Relaxed surfaces of TiHfO4 (Pca21)

Miller indices refer to the conventional cell with roughly a = 5.4 Å, b = 19.1 Å, c = 5.0 Å. A slab's termination, or an adsorbate's site, needn't be the most stable one. Unless it was free, the lattice is the bulk crystal's, which may come from another functional.

A (010) slab (8 Hf, 32 O and 8 Ti atoms), relaxed in r2SCAN:
48
Lattice="5.0098 0 0 0 5.392 0 0 0 33.9527" pbc="T T F"
O 0.882 3.514 7.513
O 3.387 4.574 7.513
Ti 4.471 3.441 8.56
Ti 1.966 4.647 8.56
O 2.659 3.309 9.582
O 0.154 4.779 9.582
O 2.56 0.669 9.804
O 0.055 2.027 9.804
Ti 4.167 0.468 10.823
Ti 1.662 2.228 10.823
O 0.644 1.007 12.046
O 3.149 1.689 12.046
O 1.121 3.563 11.981
O 3.626 4.525 11.981
Hf 4.532 2.893 13.144
Hf 2.027 5.195 13.144
O 2.856 3.494 14.21
O 0.351 4.594 14.21
O 2.837 0.777 14.726
O 0.332 1.919 14.726
Hf 4.541 0.168 15.784
Hf 2.036 2.528 15.784
O 0.813 3.848 16.845
O 3.318 4.24 16.845
O 0.813 1.152 17.108
O 3.318 1.544 17.108
Hf 4.541 2.864 18.169
Hf 2.036 5.224 18.169
O 2.837 3.473 19.227
O 0.332 4.615 19.227
O 2.856 0.798 19.743
O 0.351 1.898 19.743
Hf 4.532 0.197 20.808
Hf 2.027 2.499 20.808
O 0.644 3.703 21.907
O 3.149 4.385 21.907
O 1.121 0.867 21.971
O 3.626 1.829 21.971
Ti 4.167 3.164 23.13
Ti 1.662 4.924 23.13
O 2.56 3.365 24.148
O 0.055 4.723 24.148
O 2.659 0.613 24.37
O 0.154 2.083 24.37
Ti 4.471 0.745 25.392
Ti 1.966 1.951 25.392
O 0.882 0.818 26.439
O 3.387 1.878 26.439

A (100) slab (16 Hf, 64 O and 16 Ti atoms), relaxed in r2SCAN:
96
Lattice="5.0098 0 0 0 19.1572 0 0 0 25.3841" pbc="T T F"
O 3.126 9.655 7.739
O 3.227 14.644 7.71
O 3.226 0.021 7.803
O 0.544 7.164 7.762
O 0.581 12.068 7.786
O 0.357 16.842 7.835
O 0.308 2.325 7.853
O 3.166 4.657 7.863
Ti 1.728 1.156 8.308
Ti 1.886 15.729 8.335
Hf 1.734 5.933 8.724
Hf 4.323 8.432 8.746
Hf 1.879 10.87 8.709
Ti 4.145 3.477 8.819
Hf 4.492 13.407 8.783
Ti 4.302 18.023 8.787
O 2.625 2.339 9.314
O 2.752 16.966 9.31
O 0.878 19.081 9.303
O 1.107 14.511 9.423
O 3.04 12.241 9.548
O 0.557 4.556 9.591
O 3.01 7.183 9.574
O 0.652 9.616 9.683
O 3.155 4.509 10.442
O 0.595 7.025 10.426
O 3.177 9.615 10.395
O 0.532 12.208 10.464
O 3.631 14.525 10.513
O 0.102 2.333 10.645
O 0.192 16.957 10.585
O 3.434 19.039 10.572
Ti 1.806 18.022 10.902
Ti 1.757 3.299 10.978
Hf 2.023 13.441 11.202
Hf 1.968 8.262 11.33
Hf 4.535 5.627 11.486
Hf 4.446 10.822 11.468
Ti 4.302 1.072 11.701
Ti 4.299 15.799 11.685
O 0.948 0.043 12.037
O 2.656 2.107 12.043
O 2.599 16.749 12.012
O 1.141 4.564 12.186
O 2.857 11.911 12.208
O 3.132 6.911 12.285
O 0.68 14.565 12.296
O 0.688 9.478 12.36
O 3.193 9.478 13.024
O 0.627 6.911 13.099
O 3.185 14.565 13.088
O 3.646 4.564 13.198
O 0.352 11.911 13.176
O 3.453 0.043 13.347
O 0.152 2.107 13.341
O 0.094 16.749 13.372
Ti 1.797 1.072 13.683
Ti 1.794 15.799 13.699
Hf 2.03 5.627 13.898
Hf 1.941 10.822 13.916
Hf 4.473 8.262 14.054
Hf 4.528 13.441 14.183
Ti 4.262 3.299 14.406
Ti 4.311 18.022 14.483
O 2.607 2.333 14.739
O 2.697 16.957 14.799
O 0.929 19.039 14.812
O 0.65 4.509 14.942
O 3.037 12.208 14.921
O 1.126 14.525 14.871
O 3.1 7.025 14.958
O 0.672 9.615 14.989
O 3.157 9.616 15.701
O 3.062 4.556 15.793
O 0.505 7.183 15.81
O 0.535 12.241 15.837
O 3.612 14.511 15.961
O 0.121 2.339 16.07
O 0.247 16.966 16.074
O 3.383 19.081 16.081
Ti 1.64 3.477 16.565
Hf 1.818 8.432 16.638
Hf 1.987 13.407 16.601
Ti 1.797 18.023 16.598
Hf 4.239 5.933 16.661
Hf 4.384 10.87 16.675
Ti 4.391 15.729 17.049
Ti 4.233 1.156 17.076
O 2.813 2.325 17.531
O 0.661 4.657 17.522
O 2.862 16.842 17.549
O 0.721 0.021 17.581
O 3.049 7.164 17.623
O 0.621 9.655 17.646
O 3.086 12.068 17.599
O 0.722 14.644 17.674

A (120) slab (24 Hf, 96 O and 24 Ti atoms), relaxed in r2SCAN:
144
Lattice="5.0098 0 0 0 21.984 0 0 0 28.7245" pbc="T T F"
O 1.309 3.311 7.478
O 0.086 0.433 7.576
O 0.636 16.733 7.588
O 0.3 5.814 7.767
O 0.494 11.31 7.82
O 1.073 19.666 8.046
Hf 4.685 18.321 8.126
Ti 1.214 1.684 8.193
O 0.657 8.535 8.407
Ti 1.651 4.802 8.574
Ti 4.414 7.111 8.615
Hf 1.605 12.721 8.586
O 3.574 20.16 8.632
O 0.421 14.289 8.692
O 2.657 0.824 8.904
O 3.413 3.822 8.926
O 2.647 6.435 8.876
O 2.919 14.404 8.858
O 3.315 8.856 8.967
O 2.923 17.669 8.964
Hf 1.717 16.003 9.096
Ti 4.277 21.738 9.085
Hf 4.671 10.366 9.351
O 3.085 11.723 9.523
Ti 1.844 8.168 9.807
Hf 2 19.526 9.808
O 0.28 1.64 9.856
O 0.429 18.107 9.982
O 0.929 4.263 10.172
O 0.14 6.948 10.286
O 0.585 12.266 10.305
Ti 4.186 3.336 10.377
Hf 4.321 14.086 10.414
O 0.646 21.103 10.375
O 1.249 9.765 10.563
O 0.634 15.688 10.802
O 3.197 21.433 10.933
Ti 1.831 0.748 10.952
O 3.168 15.808 11.078
O 2.669 2.39 11.185
O 3.443 4.848 11.396
O 3.769 10.203 11.436
O 2.668 7.482 11.552
Hf 2.14 11.447 11.561
O 2.763 13.351 11.616
O 2.806 18.625 11.562
Hf 4.449 17.352 11.669
Ti 4.24 6.474 11.907
Ti 1.741 4.072 12.111
O 0.168 3.028 12.366
O 0.243 13.906 12.506
O 0.296 19.162 12.522
O 1.098 0.4 12.569
O 0.956 5.676 12.561
Hf 1.932 15.115 12.587
Hf 4.523 21.014 12.552
O 0.167 8.145 12.723
Ti 4.309 9.75 13.116
O 0.692 11.129 13.057
O 0.733 16.727 13.194
O 3.613 0.862 13.407
Ti 1.83 7.398 13.364
O 3.247 16.904 13.456
Hf 2.005 18.568 13.591
O 2.85 20.422 13.631
O 2.601 3.511 13.686
O 3.471 6.355 13.711
O 3.176 11.458 13.654
O 2.592 9.047 13.795
Ti 4.263 2.505 13.898
Hf 4.521 13.026 14.129
O 2.843 14.253 14.18
O 0.338 20.956 14.545
Hf 2.016 0.2 14.596
Ti 1.759 10.72 14.826
O 0.087 4.178 14.929
O 0.966 6.87 15.014
O 0.096 9.714 15.039
O 0.672 1.767 15.07
O 0.345 14.787 15.094
Hf 4.51 16.641 15.133
O 1.108 12.363 15.318
O 0.742 18.305 15.269
Ti 4.335 5.827 15.36
O 3.238 18.483 15.531
Ti 1.804 3.475 15.609
O 3.197 2.097 15.667
O 2.672 5.08 16.001
Hf 4.437 20.094 16.138
O 3.46 7.549 16.163
O 3.603 12.826 16.156
Hf 2.018 14.195 16.173
O 2.801 16.048 16.203
O 2.748 21.303 16.219
O 2.673 10.197 16.358
Ti 4.246 9.153 16.614
Ti 1.735 6.751 16.818
Hf 1.944 17.857 17.056
O 0.258 21.858 17.108
Hf 4.645 1.778 17.163
O 0.163 5.743 17.172
O 0.301 16.584 17.163
O 1.265 3.022 17.288
O 0.938 8.377 17.329
O 0.164 10.835 17.539
O 0.663 19.401 17.646
Ti 4.336 12.477 17.772
O 0.692 13.776 17.791
O 3.139 19.521 17.922
O 3.754 3.46 18.161
Ti 1.681 9.889 18.348
O 3.151 14.106 18.35
Hf 1.816 21.123 18.31
O 3.09 0.959 18.419
O 2.645 6.277 18.439
O 3.433 8.962 18.552
O 2.934 17.102 18.743
Ti 4.349 5.057 18.917
O 2.785 11.586 18.868
Hf 4.505 15.683 18.916
O 0.58 1.503 19.202
Hf 2.166 2.859 19.373
Ti 1.772 13.471 19.639
Hf 4.222 19.206 19.629
O 0.81 4.369 19.758
O 0.142 6.79 19.849
O 0.908 9.403 19.799
O 0.152 12.401 19.82
O 0.418 17.54 19.761
O 0.414 20.805 19.866
O 2.926 20.92 20.032
Hf 4.11 0.504 20.139
Ti 1.909 6.114 20.109
O 1.07 15.049 20.092
Ti 4.156 8.423 20.151
O 3.161 4.69 20.318
Ti 3.719 11.541 20.531
Hf 2.18 16.888 20.599
O 3.578 15.543 20.678
O 2.999 1.916 20.904
O 2.805 7.411 20.957
O 2.591 12.792 21.148
O 3.141 18.476 21.136
O 3.814 9.914 21.246

A (141) slab (32 Hf, 128 O and 32 Ti atoms), relaxed in r2SCAN with the first 76 atoms held:
192
Lattice="7.3602 0 0 -1.0803 24.1355 0 0 0 26.5357" pbc="T T F"
O 2.876 15.762 11.117
O 4.256 6.494 11.232
O 6.544 9.564 11.151
O 0.525 12.769 11.4
Ti 3.374 22.877 11.428
O 0.842 0.161 11.522
Ti 5.303 19.956 11.488
Ti 1.939 14.107 11.643
Ti -0.083 17.041 11.566
Hf 2.436 1.499 11.664
O 3.973 18.515 11.674
Hf 0.463 4.695 11.83
Hf 5.848 7.706 11.825
O 0.172 15.21 11.837
O 3.556 21.043 11.755
Ti 0.255 22.56 11.842
Hf 6.38 1.35 11.858
O 0.607 2.683 11.877
Ti 2.245 19.604 11.947
Hf 4.382 4.56 12.006
Hf 2.407 7.571 12.001
O 4.016 8.913 12.001
Hf 3.871 10.929 11.955
Ti 4.22 16.689 12.025
Hf 0.454 10.78 12.149
Ti 6.181 13.789 12.057
O 1.321 17.934 12.431
O 2.258 5.544 12.473
O 5.664 11.944 12.477
O 4.718 23.576 12.463
O 0.901 20.722 12.606
O 1.96 23.459 12.657
O 5.109 2.63 12.773
O 6.231 5.582 12.846
O 4.795 14.836 12.758
O 1.138 8.847 12.914
O 5.949 17.236 13.006
O 2.276 11.415 13.209
O 5.557 20.171 13.326
O 2.121 14.268 13.499
O 2.581 1.979 13.624
O -0.261 22.634 13.733
O 5.992 8.183 13.78
O 3.296 16.656 13.764
O 7.063 1.114 13.924
O 2.82 19.378 13.927
O -0.534 13.529 14.03
O 0.846 4.262 14.145
O 4.233 4.632 14.086
O 3.134 7.332 14.064
O -0.127 10.693 14.151
O 4.475 10.536 14.314
Ti -0.036 20.645 14.341
Ti 1.892 17.724 14.401
O 3.711 22.064 14.435
Ti 3.868 14.808 14.479
Ti 5.889 11.874 14.556
O 0.563 16.282 14.587
Hf 5.306 23.402 14.577
Hf 4.413 2.462 14.743
Hf 2.438 5.474 14.738
O 4.122 12.977 14.75
O 0.146 18.81 14.668
O 4.557 0.45 14.79
Ti 4.206 20.327 14.755
Hf 1.889 23.253 14.772
Hf 0.972 2.327 14.919
Hf 6.357 5.339 14.915
O 0.606 6.68 14.914
Hf 0.461 8.697 14.868
Ti 0.81 14.457 14.938
Ti 6.195 17.372 14.86
Ti 2.771 11.557 14.97
Hf 4.404 8.548 15.062
O 5.271 15.702 15.344
O 1.308 21.343 15.376
O 6.096 0.592 7.615
O 1.47 18.692 7.77
O 0.506 2.898 7.947
O 2.165 6.536 7.895
O 5.527 12.575 7.994
O 2.542 21.062 7.992
O 6.574 5.573 8.094
O 6.112 17.871 8.145
O 2.24 23.813 8.074
O 2.56 11.749 8.224
O 3.95 9.051 8.308
O 6.609 15.086 8.274
O 4.272 2.487 8.396
O 0.413 8.814 8.378
Ti 0.282 1.157 8.551
O 3.87 14.99 8.599
O -0.151 20.743 8.612
Ti 1.337 22.322 8.597
O -0.423 23.237 8.584
Ti 5.391 16.238 8.747
Ti 2.936 19.399 8.677
Ti 4.712 0.665 8.776
Hf 5.882 3.886 8.781
O 3.474 17.45 8.829
O 4.051 4.914 8.869
Hf 3.796 7.029 8.942
Hf 2.047 9.976 8.941
Ti 0.075 18.808 8.899
Hf 2.438 3.503 9.014
Hf 0.523 6.797 8.992
Hf 5.917 9.734 9.139
Hf 3.924 12.887 9.07
Hf -0.227 13.169 9.064
O 0.09 11.159 9.153
Ti 5.717 21.787 9.201
Ti 2.366 16.036 9.322
O 4.685 20.23 9.448
O 1.562 14.282 9.508
O 1.894 1.61 9.593
O 5.755 7.732 9.593
O 4.3 22.985 9.715
O 6.416 1.674 9.818
O 1.176 4.824 9.899
O 0.783 17.046 9.854
O 2.336 7.893 10.013
O 4.559 11.035 10.045
O 1.869 19.507 10.163
O 5.657 13.628 10.351
O 1.563 22.399 10.443
O 5.496 16.458 10.639
O 5.983 4.233 10.728
O 4.23 0.754 10.851
O 2.05 10.412 10.904
O -0.738 18.88 10.876
O 3.123 3.355 10.999
O 6.214 21.638 11.009
O 0.323 6.87 11.2
O 3.238 12.945 11.197
O 6.204 3.295 15.439
O 2.253 9.702 15.424
O 4.908 18.516 15.595
O 5.927 21.304 15.573
O 1.673 0.383 15.734
O 1.461 12.615 15.708
O 2.795 3.38 15.764
O 5.074 6.606 15.848
O 2.591 15.069 15.946
O 6.235 9.16 16.143
O 2.2 17.963 16.215
O 6.187 12.002 16.403
O 5.457 23.848 16.543
O 3.716 20.498 16.626
O 2.624 5.876 16.701
O -0.068 14.451 16.698
O -0.555 17.132 16.929
O 2.53 23.034 16.882
O 4.677 2.031 16.978
O 0.801 2.414 16.966
O 7.034 5.083 17.033
O 3.467 11.281 17.042
O 3.826 8.476 17.118
Ti 5.781 15.507 17.136
O 1.062 8.271 17.285
Ti 2.453 9.727 17.3
Hf 1.795 21.114 17.378
Hf 6.287 3.197 17.546
Ti 4.003 18.581 17.458
O 0.183 19.888 17.456
Ti 0.655 12.667 17.617
Ti 1.008 18.035 17.6
Hf 5.769 21.184 17.639
Hf 0.981 0.368 17.689
Hf 5.011 0.039 17.814
Hf 2.832 3.139 17.8
O 4.598 14.171 17.775
Ti 2.822 15.205 17.76
O 4.267 16.671 17.769
Hf 4.416 6.515 17.865
Ti 6.709 9.154 17.892
O 0.901 10.701 17.937
Ti 5.167 12.073 17.883
O 0.121 22.425 18.006
Hf 1.219 6.182 18.061
O 4.586 4.367 18.162
O 1.986 13.656 18.352
O 1.657 16.519 18.412
O 2.417 19.258 18.355
O 5.194 19.415 18.442
O 2.658 1.208 18.483
O 6.195 7.481 18.522
O 6.615 1.281 18.597
O 5.536 10.418 18.582
O 4.587 22.479 18.642
O 1.576 4.312 18.765
O 6.632 12.803 18.767
O 2.861 6.793 19.049
